Relaxed structures from a DFT study of P at the coincidence interface of Ru(0001) with Ti-terminated TiN(111)

They can include metastable forms and reference structures, such as a clean host or a free molecule. Learned potentials proposed many of the starting structures, and made any amorphous part.

A slab (N39PRu96Ti52, net moment 6.9 μB), relaxed in r2SCAN with the first 42 atoms held:
188
Lattice="10.8172 0 0 -5.4086 9.368 0 0 0 33.02" pbc="T T F"
N 9.146 0.509 12.517
N 1.241 1.209 12.483
N 4.123 1.935 12.506
N 7.038 2.648 12.53
N -0.829 3.342 12.506
N 2.091 4.081 12.517
N 4.997 4.837 12.53
N -2.904 5.509 12.53
N 5.836 7.718 12.506
N -2.106 8.404 12.517
N 0.021 6.216 12.559
N 2.923 7.017 12.559
N 0.777 9.129 12.559
Ti 0.005 0.037 13.664
Ti 2.873 0.724 13.664
Ti 5.772 1.468 13.702
Ti 8.705 2.208 13.712
Ti 0.844 2.865 13.664
Ti 3.782 3.613 13.712
Ti 6.649 4.331 13.696
Ti -1.25 5.003 13.702
Ti 1.758 5.74 13.688
Ti 4.608 6.523 13.702
Ti -3.357 7.173 13.712
Ti -0.503 7.863 13.688
Ti 2.466 8.76 13.688
Ru 1.241 1.209 15.93
Ru 3.972 1.2 15.915
Ru 6.758 1.179 15.923
Ru 9.415 1.167 15.922
Ru 2.525 3.518 15.922
Ru 5.323 3.512 15.897
Ru -0.117 3.578 15.915
Ru 8.022 3.593 15.897
Ru 3.865 5.813 15.923
Ru 6.602 5.89 15.897
Ru -1.492 6.002 15.923
Ru 5.276 8.216 15.915
Ru -2.811 8.309 15.922
Ru 1.175 5.907 16.024
Ru 2.613 8.171 16.024
Ru -0.067 8.285 16.024
P 7.061 2.649 4.732
Ti 10.804 0.008 6.507
Ti 2.914 0.732 6.507
Ti 5.836 1.468 6.474
Ti 8.702 2.175 6.473
Ti 0.821 2.897 6.507
Ti 3.728 3.616 6.502
Ti 6.657 4.307 6.471
Ti -1.249 5.06 6.502
Ti 1.656 5.775 6.506
Ti 4.564 6.488 6.506
Ti -3.336 7.207 6.506
Ti -0.417 7.934 6.511
Ti 2.489 8.644 6.506
N 4.556 0.229 7.621
N 7.479 0.965 7.615
N -0.403 1.686 7.616
N 2.492 2.413 7.618
N 5.398 3.134 7.612
N 8.315 3.851 7.612
N 0.409 4.574 7.624
N 3.321 5.294 7.624
N 6.227 6.034 7.617
N -1.669 6.729 7.624
N 1.243 7.454 7.627
N 4.15 8.177 7.623
N -3.75 8.894 7.617
Ti 9.148 0.498 8.83
Ti 1.245 1.21 8.821
Ti 4.156 1.92 8.832
Ti 7.062 2.65 8.82
Ti -0.835 3.366 8.832
Ti 2.079 4.092 8.829
Ti 4.99 4.821 8.831
Ti -2.925 5.532 8.831
Ti -0.005 6.252 8.838
Ti 2.905 6.979 8.838
Ti 5.813 7.698 8.83
Ti -2.089 8.406 8.828
Ti 0.816 9.134 8.839
N 10.809 0.009 10.07
N 2.909 0.728 10.07
N 5.811 1.45 10.08
N 8.723 2.166 10.074
N 0.824 2.892 10.069
N 3.742 3.618 10.072
N 6.649 4.332 10.077
N -1.256 5.044 10.079
N 1.66 5.777 10.091
N 4.573 6.498 10.082
N -3.331 7.207 10.076
N -0.422 7.93 10.09
N 2.483 8.659 10.087
Ti 4.563 0.242 11.335
Ti 7.467 0.971 11.328
Ti -0.428 1.681 11.324
Ti 2.485 2.42 11.321
Ti 5.388 3.137 11.32
Ti 8.314 3.834 11.32
Ti 0.415 4.57 11.334
Ti 3.33 5.303 11.331
Ti 6.246 6.022 11.326
Ti -1.665 6.718 11.331
Ti 4.149 8.183 11.333
Ti -3.742 8.895 11.322
Ti 1.241 7.455 11.36
Ru -0.113 2.002 18.044
Ru 2.601 1.983 18.045
Ru 6.647 4.332 18.031
Ru -4.182 9.01 18.045
Ru 5.324 1.984 18.055
Ru 8.02 2.008 18.055
Ru 1.228 4.332 18.074
Ru 3.948 4.305 18.056
Ru -1.475 4.36 18.056
Ru 2.587 6.647 18.111
Ru -2.844 6.682 18.056
Ru -0.136 6.691 18.111
Ru 5.274 6.652 18.056
Ru -1.461 9.025 18.073
Ru 1.264 9.026 18.11
Ru 3.949 9.007 18.073
Ru 1.238 1.209 20.157
Ru 3.947 1.216 20.169
Ru 6.659 1.222 20.175
Ru 9.357 1.213 20.168
Ru 2.592 3.543 20.168
Ru 5.301 3.547 20.167
Ru -0.122 3.551 20.169
Ru 7.999 3.557 20.167
Ru -1.484 5.896 20.176
Ru 1.23 5.887 20.196
Ru 3.948 5.875 20.175
Ru 6.641 5.889 20.166
Ru -2.825 8.238 20.168
Ru -0.115 8.245 20.196
Ru 2.6 8.231 20.196
Ru 5.299 8.227 20.169
Ru -0.113 1.991 22.329
Ru 2.588 1.988 22.329
Ru 5.294 1.99 22.333
Ru 8.001 1.992 22.333
Ru -1.468 4.334 22.333
Ru 1.236 4.329 22.33
Ru 3.94 4.328 22.333
Ru 6.645 4.333 22.321
Ru -2.824 6.678 22.333
Ru -0.119 6.674 22.333
Ru 2.59 6.672 22.333
Ru 5.292 6.674 22.333
Ru -4.174 9.019 22.329
Ru -1.471 9.019 22.33
Ru 1.238 9.019 22.333
Ru 3.945 9.018 22.33
Ru 1.236 1.21 24.47
Ru 3.94 1.21 24.47
Ru 6.645 1.211 24.467
Ru 9.35 1.209 24.469
Ru -0.117 3.55 24.47
Ru 2.587 3.551 24.469
Ru 5.294 3.552 24.468
Ru 7.996 3.552 24.468
Ru -1.47 5.893 24.467
Ru 1.236 5.892 24.472
Ru 3.942 5.893 24.467
Ru 6.645 5.892 24.467
Ru -2.82 8.237 24.469
Ru -0.117 8.236 24.472
Ru 2.589 8.236 24.472
Ru 5.294 8.236 24.47
Ru -0.117 1.99 26.514
Ru 2.59 1.992 26.514
Ru 5.294 1.993 26.515
Ru 7.997 1.992 26.515
Ru -1.47 4.332 26.515
Ru 1.236 4.333 26.513
Ru 3.942 4.332 26.515
Ru 6.646 4.333 26.514
Ru -2.82 6.674 26.515
Ru -0.116 6.676 26.513
Ru 2.588 6.673 26.513
Ru 5.296 6.673 26.515
Ru -4.17 9.015 26.514
Ru -1.467 9.017 26.513
Ru 1.24 9.016 26.513
Ru 3.942 9.016 26.513

A slab (N39PRu96Ti52, net moment 8.2 μB), relaxed in r2SCAN with the first 42 atoms held:
188
Lattice="10.8172 0 0 -5.4086 9.368 0 0 0 33.02" pbc="T T F"
N 9.146 0.509 12.517
N 1.241 1.209 12.483
N 4.123 1.935 12.506
N 7.038 2.648 12.53
N -0.829 3.342 12.506
N 2.091 4.081 12.517
N 4.997 4.837 12.53
N -2.904 5.509 12.53
N 5.836 7.718 12.506
N -2.106 8.404 12.517
N 0.021 6.216 12.559
N 2.923 7.017 12.559
N 0.777 9.129 12.559
Ti 0.005 0.037 13.664
Ti 2.873 0.724 13.664
Ti 5.772 1.468 13.702
Ti 8.705 2.208 13.712
Ti 0.844 2.865 13.664
Ti 3.782 3.613 13.712
Ti 6.649 4.331 13.696
Ti -1.25 5.003 13.702
Ti 1.758 5.74 13.688
Ti 4.608 6.523 13.702
Ti -3.357 7.173 13.712
Ti -0.503 7.863 13.688
Ti 2.466 8.76 13.688
Ru 1.241 1.209 15.93
Ru 3.972 1.2 15.915
Ru 6.758 1.179 15.923
Ru 9.415 1.167 15.922
Ru 2.525 3.518 15.922
Ru 5.323 3.512 15.897
Ru -0.117 3.578 15.915
Ru 8.022 3.593 15.897
Ru 3.865 5.813 15.923
Ru 6.602 5.89 15.897
Ru -1.492 6.002 15.923
Ru 5.276 8.216 15.915
Ru -2.811 8.309 15.922
Ru 1.175 5.907 16.024
Ru 2.613 8.171 16.024
Ru -0.067 8.285 16.024
P 4.155 8.174 4.732
Ti 2.915 0.73 6.503
Ti 5.815 1.454 6.503
Ti 8.723 2.184 6.498
Ti 0.819 2.89 6.502
Ti 3.734 3.606 6.502
Ti 6.648 4.334 6.498
Ti -1.256 5.053 6.495
Ti 1.646 5.763 6.503
Ti 4.559 6.522 6.494
Ti -3.319 7.209 6.497
Ti -0.418 7.934 6.505
Ti 2.52 8.646 6.497
Ti 5.378 9.35 6.494
N 4.573 0.248 7.622
N 7.481 0.98 7.615
N -0.435 1.696 7.611
N 2.489 2.409 7.617
N 5.398 3.134 7.618
N 8.313 3.849 7.611
N 0.41 4.572 7.615
N 3.309 5.291 7.616
N 6.247 6.018 7.611
N -1.669 6.732 7.615
N 1.24 7.442 7.618
N -3.74 8.885 7.609
N 4.152 8.175 7.709
Ti 9.137 0.509 8.837
Ti 1.233 1.2 8.809
Ti 4.154 1.928 8.829
Ti 7.059 2.653 8.825
Ti -0.837 3.375 8.825
Ti 2.076 4.089 8.825
Ti 4.983 4.827 8.817
Ti -2.916 5.527 8.823
Ti -0.006 6.252 8.831
Ti 2.891 6.965 8.845
Ti 5.834 7.691 8.839
Ti -2.084 8.41 8.824
Ti 0.834 9.131 8.825
N 10.811 0.007 10.07
N 2.906 0.728 10.067
N 5.813 1.45 10.079
N 8.721 2.17 10.076
N 0.823 2.889 10.068
N 3.738 3.62 10.073
N 6.648 4.334 10.077
N -1.254 5.047 10.083
N 1.657 5.774 10.091
N 4.573 6.495 10.082
N -3.325 7.207 10.076
N -0.419 7.93 10.088
N 2.482 8.656 10.091
Ti 4.565 0.242 11.332
Ti 7.465 0.97 11.334
Ti -0.426 1.681 11.323
Ti 2.483 2.417 11.32
Ti 5.386 3.139 11.322
Ti 8.316 3.833 11.322
Ti 0.417 4.572 11.332
Ti 3.33 5.301 11.334
Ti 6.246 6.019 11.326
Ti -1.668 6.72 11.33
Ti 4.151 8.183 11.332
Ti -3.741 8.897 11.324
Ti 1.239 7.456 11.362
Ru -0.113 2.002 18.044
Ru 2.601 1.983 18.045
Ru 6.647 4.332 18.031
Ru -4.181 9.01 18.045
Ru 5.324 1.984 18.056
Ru 8.02 2.008 18.056
Ru 1.228 4.332 18.074
Ru 3.948 4.305 18.056
Ru -1.475 4.36 18.056
Ru 2.587 6.647 18.111
Ru -2.844 6.682 18.056
Ru -0.136 6.691 18.111
Ru 5.274 6.652 18.056
Ru -1.461 9.025 18.073
Ru 1.264 9.026 18.11
Ru 3.949 9.007 18.073
Ru 1.239 1.209 20.157
Ru 3.947 1.216 20.169
Ru 6.659 1.222 20.175
Ru 9.357 1.213 20.168
Ru 2.592 3.543 20.168
Ru 5.301 3.547 20.166
Ru -0.122 3.551 20.169
Ru 7.999 3.557 20.167
Ru -1.484 5.896 20.176
Ru 1.231 5.887 20.196
Ru 3.949 5.875 20.176
Ru 6.641 5.889 20.166
Ru -2.825 8.238 20.168
Ru -0.115 8.245 20.196
Ru 2.6 8.231 20.196
Ru 5.299 8.227 20.169
Ru -0.113 1.991 22.329
Ru 2.588 1.988 22.329
Ru 5.294 1.99 22.333
Ru 8.002 1.992 22.333
Ru -1.468 4.334 22.333
Ru 1.236 4.329 22.33
Ru 3.94 4.328 22.333
Ru 6.645 4.333 22.321
Ru -2.824 6.678 22.333
Ru -0.118 6.674 22.333
Ru 2.59 6.672 22.333
Ru 5.292 6.674 22.333
Ru -4.174 9.019 22.329
Ru -1.471 9.019 22.33
Ru 1.238 9.019 22.333
Ru 3.945 9.018 22.33
Ru 1.236 1.21 24.47
Ru 3.94 1.21 24.47
Ru 6.645 1.211 24.467
Ru 9.35 1.209 24.469
Ru -0.116 3.55 24.47
Ru 2.588 3.551 24.469
Ru 5.294 3.552 24.468
Ru 7.996 3.552 24.468
Ru -1.47 5.893 24.467
Ru 1.236 5.892 24.472
Ru 3.942 5.893 24.467
Ru 6.645 5.892 24.468
Ru -2.82 8.237 24.469
Ru -0.117 8.236 24.472
Ru 2.59 8.236 24.472
Ru 5.294 8.236 24.47
Ru -0.117 1.99 26.514
Ru 2.59 1.992 26.514
Ru 5.295 1.993 26.515
Ru 7.998 1.992 26.515
Ru -1.47 4.332 26.515
Ru 1.236 4.333 26.513
Ru 3.943 4.332 26.515
Ru 6.646 4.333 26.514
Ru -2.82 6.673 26.515
Ru -0.116 6.676 26.513
Ru 2.588 6.672 26.513
Ru 5.296 6.673 26.515
Ru -4.17 9.015 26.514
Ru -1.466 9.017 26.513
Ru 1.24 9.016 26.513
Ru 3.942 9.016 26.513

A slab (N39PRu96Ti52, net moment 8.2 μB), relaxed in r2SCAN with the first 42 atoms held:
188
Lattice="10.8172 0 0 -5.4086 9.368 0 0 0 33.02" pbc="T T F"
N 9.146 0.509 12.517
N 1.241 1.209 12.483
N 4.123 1.935 12.506
N 7.038 2.648 12.53
N -0.829 3.342 12.506
N 2.091 4.081 12.517
N 4.997 4.837 12.53
N -2.904 5.509 12.53
N 5.836 7.718 12.506
N -2.106 8.404 12.517
N 0.021 6.216 12.559
N 2.923 7.017 12.559
N 0.777 9.129 12.559
Ti 0.005 0.037 13.664
Ti 2.873 0.724 13.664
Ti 5.772 1.468 13.702
Ti 8.705 2.208 13.712
Ti 0.844 2.865 13.664
Ti 3.782 3.613 13.712
Ti 6.649 4.331 13.696
Ti -1.25 5.003 13.702
Ti 1.758 5.74 13.688
Ti 4.608 6.523 13.702
Ti -3.357 7.173 13.712
Ti -0.503 7.863 13.688
Ti 2.466 8.76 13.688
Ru 1.241 1.209 15.93
Ru 3.972 1.2 15.915
Ru 6.758 1.179 15.923
Ru 9.415 1.167 15.922
Ru 2.525 3.518 15.922
Ru 5.323 3.512 15.897
Ru -0.117 3.578 15.915
Ru 8.022 3.593 15.897
Ru 3.865 5.813 15.923
Ru 6.602 5.89 15.897
Ru -1.492 6.002 15.923
Ru 5.276 8.216 15.915
Ru -2.811 8.309 15.922
Ru 1.175 5.907 16.024
Ru 2.613 8.171 16.024
Ru -0.067 8.285 16.024
Ti 10.809 0.005 6.504
Ti 2.908 0.73 6.504
Ti 5.819 1.448 6.503
Ti 8.728 2.169 6.503
Ti 0.822 2.893 6.504
Ti 3.737 3.613 6.503
Ti 6.649 4.332 6.501
Ti -1.256 5.054 6.504
Ti 1.656 5.774 6.508
Ti 4.568 6.493 6.504
Ti -3.334 7.213 6.503
Ti -0.422 7.935 6.508
Ti 2.488 8.654 6.508
N 4.57 0.247 7.622
N 7.479 0.968 7.623
N -0.425 1.689 7.617
N 2.49 2.412 7.617
N 5.4 3.132 7.619
N 8.313 3.849 7.619
N 0.41 4.572 7.622
N 3.322 5.296 7.623
N 6.236 6.013 7.619
N -1.669 6.731 7.623
N 1.241 7.454 7.626
N 4.153 8.175 7.622
N -3.75 8.894 7.617
Ti 9.143 0.492 8.829
Ti 1.242 1.209 8.821
Ti 4.154 1.928 8.83
Ti 7.062 2.649 8.829
Ti -0.838 3.372 8.83
Ti 2.078 4.093 8.829
Ti 4.987 4.816 8.829
Ti -2.917 5.53 8.829
Ti -0.003 6.252 8.837
Ti 2.905 6.978 8.837
Ti 5.816 7.695 8.83
Ti -2.088 8.41 8.829
Ti 0.823 9.133 8.837
N 10.809 0.006 10.069
N 2.907 0.728 10.069
N 5.812 1.45 10.081
N 8.722 2.166 10.075
N 0.824 2.892 10.069
N 3.738 3.619 10.075
N 6.649 4.332 10.078
N -1.253 5.047 10.081
N 1.66 5.777 10.09
N 4.573 6.498 10.081
N -3.329 7.209 10.075
N -0.421 7.93 10.09
N 2.484 8.656 10.09
Ti 4.563 0.242 11.334
Ti 7.467 0.97 11.333
Ti -0.428 1.68 11.323
Ti 2.484 2.419 11.323
Ti 5.387 3.138 11.325
Ti 8.315 3.834 11.324
Ti 0.416 4.57 11.335
Ti 3.329 5.304 11.333
Ti 6.246 6.021 11.325
Ti -1.666 6.72 11.333
Ti 4.15 8.182 11.335
Ti -3.742 8.895 11.323
Ti 1.241 7.454 11.361
Ru -0.114 2.002 18.044
Ru 2.601 1.983 18.043
Ru 6.647 4.333 18.032
Ru 5.323 1.983 18.057
Ru 8.018 2.009 18.055
Ru 1.226 4.332 18.073
Ru 3.947 4.305 18.055
Ru -1.476 4.361 18.058
Ru 2.586 6.647 18.11
Ru -2.845 6.68 18.062
Ru -0.137 6.691 18.109
Ru 5.274 6.652 18.054
Ru -4.183 9.011 18.051
Ru -1.459 9.026 18.079
Ru 1.262 9.027 18.111
Ru 3.948 9.008 18.074
Ru 1.234 1.21 20.161
Ru 3.947 1.216 20.175
Ru 6.657 1.222 20.176
Ru 9.356 1.214 20.169
Ru 2.59 3.544 20.166
Ru 5.301 3.547 20.165
Ru -0.126 3.551 20.168
Ru 7.997 3.559 20.168
Ru -1.486 5.895 20.18
Ru 1.228 5.887 20.194
Ru 3.946 5.875 20.173
Ru 6.639 5.888 20.172
Ru -2.826 8.239 20.159
Ru -0.115 8.246 20.201
Ru 2.599 8.234 20.194
Ru 5.296 8.23 20.174
Ru -0.115 1.991 22.333
Ru 2.584 1.99 22.311
Ru 5.291 1.991 22.336
Ru 7.998 1.993 22.338
Ru -1.471 4.336 22.337
Ru 1.235 4.331 22.323
Ru 3.936 4.33 22.326
Ru 6.642 4.334 22.325
Ru -2.826 6.682 22.335
Ru -0.12 6.675 22.317
Ru 2.587 6.671 22.326
Ru 5.288 6.674 22.315
Ru -4.173 9.018 22.331
Ru -1.477 9.019 22.333
Ru 1.235 9.02 22.337
Ru 3.943 9.019 22.334
Ru -2.823 8.238 24.448
Ru 1.235 1.208 24.474
Ru 3.935 1.21 24.473
Ru 6.638 1.211 24.466
Ru 9.35 1.208 24.469
Ru -0.119 3.552 24.465
Ru 2.584 3.559 24.471
Ru 5.289 3.554 24.463
Ru 7.992 3.557 24.466
Ru -1.474 5.897 24.471
Ru 1.239 5.89 24.474
Ru 3.932 5.891 24.469
Ru 6.642 5.897 24.471
Ru -0.123 8.237 24.476
Ru 2.586 8.236 24.467
Ru 5.294 8.235 24.474
Ru -0.118 1.978 26.518
Ru 2.586 2.032 26.508
Ru 5.286 1.981 26.52
Ru 7.994 1.993 26.506
Ru -1.483 4.343 26.519
Ru 1.227 4.332 26.511
Ru 3.943 4.331 26.513
Ru 6.652 4.343 26.518
Ru -0.086 6.658 26.507
Ru 2.586 6.678 26.511
Ru 5.256 6.654 26.509
Ru 1.223 9.022 26.517
Ru 3.951 9.02 26.517
Ru -2.823 6.54 26.579
Ru -4.288 9.084 26.579
Ru -1.355 9.087 26.576
P -2.819 8.235 28.113

A slab (N39PRu95Ti52, net moment 8.2 μB), relaxed in r2SCAN with the first 42 atoms held:
187
Lattice="10.8172 0 0 -5.4086 9.368 0 0 0 33.02" pbc="T T F"
N 9.146 0.509 12.517
N 1.241 1.209 12.483
N 4.123 1.935 12.506
N 7.038 2.648 12.53
N -0.829 3.342 12.506
N 2.091 4.081 12.517
N 4.997 4.837 12.53
N -2.904 5.509 12.53
N 5.836 7.718 12.506
N -2.106 8.404 12.517
N 0.021 6.216 12.559
N 2.923 7.017 12.559
N 0.777 9.129 12.559
Ti 0.005 0.037 13.664
Ti 2.873 0.724 13.664
Ti 5.772 1.468 13.702
Ti 8.705 2.208 13.712
Ti 0.844 2.865 13.664
Ti 3.782 3.613 13.712
Ti 6.649 4.331 13.696
Ti -1.25 5.003 13.702
Ti 1.758 5.74 13.688
Ti 4.608 6.523 13.702
Ti -3.357 7.173 13.712
Ti -0.503 7.863 13.688
Ti 2.466 8.76 13.688
Ru 1.241 1.209 15.93
Ru 3.972 1.2 15.915
Ru 6.758 1.179 15.923
Ru 9.415 1.167 15.922
Ru 2.525 3.518 15.922
Ru 5.323 3.512 15.897
Ru -0.117 3.578 15.915
Ru 8.022 3.593 15.897
Ru 3.865 5.813 15.923
Ru 6.602 5.89 15.897
Ru -1.492 6.002 15.923
Ru 5.276 8.216 15.915
Ru -2.811 8.309 15.922
Ru 1.175 5.907 16.024
Ru 2.613 8.171 16.024
Ru -0.067 8.285 16.024
Ti 10.809 0.005 6.502
Ti 2.908 0.729 6.502
Ti 5.818 1.448 6.502
Ti 8.728 2.169 6.501
Ti 0.822 2.892 6.502
Ti 3.737 3.613 6.502
Ti 6.649 4.332 6.499
Ti -1.256 5.053 6.502
Ti 1.656 5.774 6.506
Ti 4.567 6.492 6.502
Ti -3.335 7.213 6.501
Ti -0.422 7.934 6.506
Ti 2.487 8.653 6.507
N 4.569 0.247 7.622
N 7.478 0.968 7.622
N -0.425 1.689 7.616
N 2.49 2.412 7.616
N 5.4 3.132 7.618
N 8.313 3.849 7.618
N 0.409 4.572 7.621
N 3.322 5.296 7.622
N 6.236 6.013 7.618
N -1.669 6.731 7.622
N 1.241 7.454 7.625
N 4.152 8.175 7.621
N -3.75 8.894 7.616
Ti 9.142 0.491 8.827
Ti 1.241 1.209 8.82
Ti 4.154 1.928 8.829
Ti 7.062 2.649 8.828
Ti -0.838 3.372 8.829
Ti 2.078 4.093 8.828
Ti 4.987 4.816 8.828
Ti -2.917 5.53 8.828
Ti -0.004 6.252 8.836
Ti 2.904 6.977 8.836
Ti 5.816 7.695 8.829
Ti -2.088 8.41 8.828
Ti 0.822 9.133 8.836
N 10.809 0.006 10.068
N 2.907 0.728 10.068
N 5.812 1.45 10.081
N 8.722 2.166 10.074
N 0.824 2.892 10.068
N 3.738 3.619 10.074
N 6.649 4.332 10.078
N -1.254 5.047 10.08
N 1.66 5.777 10.089
N 4.573 6.498 10.081
N -3.329 7.209 10.074
N -0.422 7.93 10.089
N 2.484 8.656 10.089
Ti 4.563 0.242 11.334
Ti 7.468 0.97 11.332
Ti -0.428 1.68 11.322
Ti 2.484 2.418 11.322
Ti 5.387 3.138 11.325
Ti 8.314 3.835 11.324
Ti 0.417 4.569 11.334
Ti 3.329 5.304 11.332
Ti 6.246 6.022 11.325
Ti -1.666 6.72 11.332
Ti 4.15 8.183 11.334
Ti -3.742 8.895 11.322
Ti 1.241 7.454 11.361
Ru -0.112 2.003 18.046
Ru 2.601 1.983 18.045
Ru 6.648 4.332 18.03
Ru -4.18 9.01 18.046
Ru 5.325 1.983 18.056
Ru 8.02 2.008 18.056
Ru 1.23 4.331 18.072
Ru 3.95 4.304 18.056
Ru -1.473 4.359 18.056
Ru 2.59 6.647 18.11
Ru -2.844 6.681 18.055
Ru -0.132 6.69 18.123
Ru 5.276 6.652 18.056
Ru -1.46 9.026 18.072
Ru 1.265 9.027 18.109
Ru 3.949 9.007 18.075
Ru 1.239 1.209 20.159
Ru 3.946 1.217 20.168
Ru 6.661 1.223 20.175
Ru 9.358 1.214 20.17
Ru 2.593 3.54 20.167
Ru 5.302 3.547 20.169
Ru -0.122 3.55 20.174
Ru 8 3.556 20.166
Ru -1.483 5.896 20.173
Ru 1.233 5.885 20.194
Ru 3.952 5.876 20.175
Ru 6.64 5.89 20.166
Ru -2.824 8.238 20.172
Ru -0.114 8.246 20.194
Ru 2.602 8.231 20.199
Ru 5.3 8.227 20.171
Ru -0.112 1.997 22.332
Ru 2.59 1.99 22.326
Ru 5.294 1.989 22.339
Ru 7.999 1.993 22.331
Ru -1.466 4.329 22.323
Ru 1.237 4.323 22.322
Ru 3.94 4.329 22.339
Ru 6.647 4.333 22.326
Ru -2.828 6.681 22.323
Ru -0.117 6.674 22.336
Ru 2.595 6.676 22.323
Ru 5.292 6.672 22.331
Ru -4.167 9.016 22.332
Ru -1.474 9.021 22.322
Ru 1.244 9.021 22.324
Ru 3.94 9.015 22.333
Ru -1.471 5.892 24.437
Ru 1.237 5.891 24.444
Ru -0.115 8.237 24.445
Ru 1.235 1.209 24.469
Ru 3.937 1.208 24.479
Ru 6.648 1.206 24.476
Ru 9.353 1.207 24.468
Ru -0.116 3.548 24.473
Ru 2.584 3.55 24.478
Ru 5.295 3.553 24.467
Ru 8.001 3.552 24.476
Ru 3.94 5.896 24.476
Ru 6.648 5.897 24.476
Ru -2.822 8.238 24.473
Ru 2.593 8.237 24.475
Ru 5.295 8.238 24.468
P -0.116 6.667 26.391
Ru -0.119 1.988 26.519
Ru 2.585 1.987 26.51
Ru 5.295 1.99 26.517
Ru 8.004 1.987 26.509
Ru -1.493 4.312 26.526
Ru 1.259 4.312 26.525
Ru 3.939 4.335 26.516
Ru 6.649 4.333 26.517
Ru -2.851 6.664 26.526
Ru 2.62 6.662 26.524
Ru 5.297 6.681 26.509
Ru -4.174 9.016 26.518
Ru 3.944 9.017 26.518
Ru -1.473 9.05 26.525
Ru 1.245 9.05 26.524
